Relaxed crystal structures

Mg3NbB6 (R3m), relaxed in r2SCAN:
{"group": "R3m", "cell": {"a": 3.068, "c": 39.144}, "sites": [["Mg", "3a", 0, 0, 0], ["Nb", "3a", 0, 0, 0.0889], ["Mg", "3a", 0, 0, 0.1796], ["Mg", "3a", 0, 0, 0.2659], ["B", "3a", 0, 0, 0.3786], ["B", "3a", 0, 0, 0.712], ["B", "3a", 0, 0, 0.4659], ["B", "3a", 0, 0, 0.7993], ["B", "3a", 0, 0, 0.5567], ["B", "3a", 0, 0, 0.89]]}

Mg2NbB6 (P6/mmm), no spin, relaxed in r2SCAN:
{"group": "P6/mmm", "cell": {"a": 3.053, "c": 10.545}, "sites": [["Nb", "1a", 0, 0, 0], ["Mg", "2e", 0, 0, 0.337], ["B", "4h", "1/3", "2/3", 0.1622], ["B", "2d", "1/3", "2/3", 0.5]]}

Mg3Mo2B6 (Cmmm), relaxed in r2SCAN:
{"group": "Cmmm", "cell": {"a": 3.047, "b": 22.882, "c": 3.289}, "sites": [["Mg", "2a", 0, 0, 0], ["Mg", "4j", 0, 0.1915, 0.5], ["Mo", "4j", 0, 0.4184, 0.5], ["B", "4i", 0, 0.11, 0], ["B", "4i", 0, 0.3473, 0], ["B", "4i", 0, 0.2687, 0]]}

MgMoB3 (Cmcm), no spin, relaxed in r2SCAN:
{"group": "Cmcm", "cell": {"a": 3.269, "b": 19.08, "c": 3.072}, "sites": [["Mg", "4c", 0, 0.4298, 0.25], ["Mo", "4c", 0, 0.7044, 0.25], ["B", "4c", 0, 0.0221, 0.25], ["B", "4c", 0, 0.1167, 0.25], ["B", "4c", 0, 0.8332, 0.25]]}

Mg2MoB5 (Amm2), no spin, relaxed in r2SCAN:
{"group": "Amm2", "cell": {"a": 3.25, "b": 8.972, "c": 5.547}, "sites": [["Mo", "2a", 0, 0, 0.02], ["Mg", "4d", 0, 0.3464, 0.02], ["B", "2b", 0.5, 0, 0.7414], ["B", "4e", 0.5, 0.1709, 0.1832], ["B", "4e", 0.5, 0.1722, 0.8736]]}

Mg2NbNiB4 (R-3m), relaxed in r2SCAN:
{"group": "R-3m", "cell": {"a": 3.022, "c": 33.087}, "sites": [["Nb", "3a", 0, 0, 0], ["Ni", "3b", 0, 0, 0.5], ["Mg", "6c", 0, 0, 0.1073], ["B", "6c", 0, 0, 0.3855], ["B", "6c", 0, 0, 0.2818]]}
